Relaxed surfaces of TaMoNC (P3m1)

Miller indices refer to the conventional cell with roughly a = 2.9 Å, c = 17.1 Å. A slab's termination, or an adsorbate's site, needn't be the most stable one. Unless it was free, the lattice is the bulk crystal's, which may come from another functional.

A (10-10) slab (15 C, 15 Mo, 15 N and 15 Ta atoms), relaxed in r2SCAN with the first 24 atoms held:
60
Lattice="2.9276 0 0 0 17.1063 0 0 0 25.8867" pbc="T T F"
N 0 1.418 10.831
N 0 4.29 10.831
C 0 7.252 10.831
C 0 10.059 10.831
C 0 12.882 10.831
N 0 15.659 10.831
Ta 0 2.874 12.521
Ta 0 5.777 12.521
Mo 0 8.619 12.521
Mo 0 11.432 12.521
Mo 0 14.238 12.521
Ta 0 17.093 12.521
N 1.464 1.418 13.366
N 1.464 4.29 13.366
C 1.464 7.252 13.366
C 1.464 10.059 13.366
C 1.464 12.882 13.366
N 1.464 15.659 13.366
Ta 1.464 2.874 15.056
Ta 1.464 5.777 15.056
Mo 1.464 8.619 15.056
Mo 1.464 11.432 15.056
Mo 1.464 14.238 15.056
Ta 1.464 17.093 15.056
Ta 0 5.773 7.444
Ta 0 17.079 7.441
Ta 0 2.844 7.455
Mo 0 8.649 7.518
Mo 0 11.463 7.528
Mo 0 14.242 7.599
C 1.464 7.234 8.229
N 1.464 1.425 8.304
N 1.464 4.282 8.266
C 1.464 10.04 8.293
C 1.464 12.864 8.317
N 1.464 15.684 8.317
Ta 1.464 2.869 9.976
Ta 1.464 5.763 9.952
Mo 1.464 8.622 9.983
Mo 1.464 11.444 9.991
Mo 1.464 14.246 10.006
Ta 1.464 17.097 9.976
N 0 1.418 15.895
N 0 4.281 15.918
C 0 7.239 15.901
C 0 10.059 15.867
C 0 12.89 15.874
N 0 15.68 15.877
Mo 0 8.585 17.583
Mo 0 11.424 17.582
Mo 0 14.229 17.579
Ta 0 2.824 17.659
Ta 0 5.692 17.711
Ta 0 17.071 17.65
C 1.464 10.03 18.14
C 1.464 7.179 18.169
C 1.464 12.887 18.187
N 1.464 15.658 18.245
N 1.464 1.392 18.253
N 1.464 4.232 18.289

A (01-11) slab (15 C, 15 Mo, 15 N and 15 Ta atoms), relaxed in r2SCAN with the first 22 atoms held:
60
Lattice="2.9276 0 0 -1.4638 17.2932 0 0 0 27.634" pbc="T T F"
Mo 0 9.269 11.624
C 1.464 13.61 11.835
Ta 0 6.458 12.04
C 1.464 10.818 12.249
Ta 0 3.586 12.466
C 1.464 8.041 12.66
Ta 0 0.73 12.889
N 1.464 5.111 13.094
Mo 1.464 15.2 13.308
N 1.464 2.27 13.515
Mo 1.464 12.424 13.719
N 0 16.729 13.935
Mo 1.464 9.641 14.132
C 0 13.982 14.343
Ta 1.464 6.83 14.548
C 0 11.19 14.757
Ta 1.464 3.958 14.974
C 0 8.413 15.168
Ta 1.464 1.102 15.397
N 0 5.483 15.602
Mo 0 15.571 15.816
N 0 2.642 16.023
Ta 0 2.974 7.596
Ta 0 0.022 7.882
N 1.464 4.31 8.136
Mo 1.464 14.48 8.441
N 1.464 1.566 8.491
Mo 1.464 11.739 8.77
N 0 16.044 8.915
Mo 1.464 8.931 9.182
C 0 13.235 9.359
Ta 1.464 6.058 9.477
C 0 10.428 9.736
Ta 1.464 3.203 9.995
C 0 7.621 10.069
Ta 1.464 0.365 10.376
N 0 4.757 10.582
Mo 0 14.844 10.819
N 0 1.899 11.017
Mo 0 12.063 11.212
N 1.464 16.382 11.429
Mo 0 12.791 16.225
N 1.464 17.117 16.417
Mo 0 10 16.64
C 1.464 14.346 16.825
Ta 0 7.163 17.038
C 1.464 11.53 17.238
Ta 0 4.303 17.561
C 1.464 8.756 17.683
Ta 0 1.465 17.961
N 1.464 5.89 18.126
Mo 1.464 15.93 18.313
N 1.464 3.001 18.356
Mo 1.464 13.165 18.713
N 1.464 0.167 18.759
Mo 1.464 10.373 19.148
C 0 14.694 19.115
Ta 1.464 7.595 19.509
C 0 11.841 19.48
C 0 8.964 19.97

A (10-12) slab (15 C, 15 Mo, 15 N and 15 Ta atoms), relaxed in r2SCAN with the first 24 atoms held:
60
Lattice="2.9276 0 0 0 17.842 0 0 0 26.6779" pbc="T T F"
N 0 3.153 11.094
C 1.464 12.11 11.104
Mo 1.464 7.543 11.514
Ta 0 16.388 11.491
C 0 5.992 11.935
N 1.464 14.774 11.894
Ta 0 1.314 12.312
Mo 1.464 10.24 12.313
C 0 8.684 12.733
N 1.464 17.52 12.708
Ta 0 4.098 13.137
Mo 1.464 12.931 13.111
N 1.464 2.432 13.524
C 0 11.39 13.535
Mo 0 6.823 13.944
Ta 1.464 15.667 13.922
N 0 14.053 14.325
C 1.464 5.272 14.366
Ta 1.464 0.594 14.743
Mo 0 9.52 14.744
N 0 16.8 15.139
C 1.464 7.963 15.164
Mo 0 12.21 15.541
Ta 1.464 3.377 15.568
Ta 0 2.554 7.557
Mo 1.464 11.535 7.612
N 1.464 1.156 7.923
C 0 10.137 7.994
Ta 0 5.464 8.28
Mo 1.464 14.302 8.388
N 1.464 3.831 8.608
C 0 12.794 8.69
Ta 1.464 17.114 8.995
Mo 0 8.318 9.059
C 1.464 6.723 9.338
N 0 15.528 9.475
Ta 1.464 2.023 9.912
Mo 0 10.973 9.925
N 0 0.385 10.281
C 1.464 9.348 10.318
Ta 1.464 4.819 10.674
Mo 0 13.656 10.691
C 1.464 10.672 15.945
N 0 1.7 15.963
Mo 1.464 6.123 16.341
Ta 0 14.968 16.325
N 1.464 13.377 16.714
C 0 4.532 16.791
Mo 1.464 8.786 17.193
Ta 0 17.715 17.251
C 0 7.18 17.574
N 1.464 16.033 17.564
Mo 1.464 11.468 17.947
Ta 0 2.624 18.057
C 0 10.024 18.134
N 1.464 1.028 18.23
Mo 0 5.36 18.681
Ta 1.464 14.196 18.68
C 1.464 4.014 18.987
N 0 12.779 18.98

A (01-13) slab (15 C, 15 Mo, 15 N and 15 Ta atoms), relaxed in r2SCAN with the first 24 atoms held:
60
Lattice="2.9276 0 0 -1.4638 18.7211 0 0 0 25.5481" pbc="T T F"
Ta 1.464 6.309 10.921
Mo 0 12.506 10.94
Ta 1.464 18.709 10.957
N 1.464 1.639 11.148
C 0 8 11.094
C 1.464 14.174 11.124
Ta 1.464 3.656 12.101
Mo 0 9.936 12.083
Mo 1.464 16.101 12.117
N 0 5.294 12.298
C 1.464 11.595 12.271
N 0 17.742 12.312
Ta 0 7.339 13.238
Ta 1.464 1.018 13.274
Mo 1.464 13.536 13.257
C 1.464 9.03 13.411
C 0 15.204 13.44
N 0 2.669 13.465
Ta 0 4.686 14.417
Mo 1.464 10.966 14.4
Mo 0 17.131 14.434
N 0 0.051 14.629
N 1.464 6.324 14.614
C 0 12.625 14.587
Mo 0 8.043 7.529
Ta 1.464 1.759 7.558
Mo 1.464 14.203 7.648
N 0 3.195 7.733
C 1.464 9.499 7.778
N 0 15.68 7.839
Ta 0 5.271 8.566
Mo 1.464 11.487 8.638
Ta 0 17.663 8.598
C 1.464 6.931 8.715
N 0 0.617 8.787
C 0 13.123 8.777
Ta 0 2.622 9.811
Mo 1.464 8.91 9.789
Mo 0 15.086 9.83
N 1.464 4.286 9.966
C 0 10.591 9.976
N 1.464 16.76 9.992
Ta 1.464 8.344 15.545
Mo 0 14.544 15.54
Ta 0 2.029 15.572
C 0 10.056 15.731
C 1.464 16.228 15.723
N 1.464 3.699 15.761
Ta 1.464 5.736 16.804
Mo 0 12.003 16.752
Mo 1.464 18.144 16.785
N 1.464 1.14 16.915
N 0 7.39 16.94
C 1.464 13.69 16.87
Mo 1.464 15.601 17.741
Ta 1.464 3.073 17.825
Ta 0 9.409 17.806
C 1.464 10.899 17.835
C 0 17.05 17.833
N 0 4.621 17.892
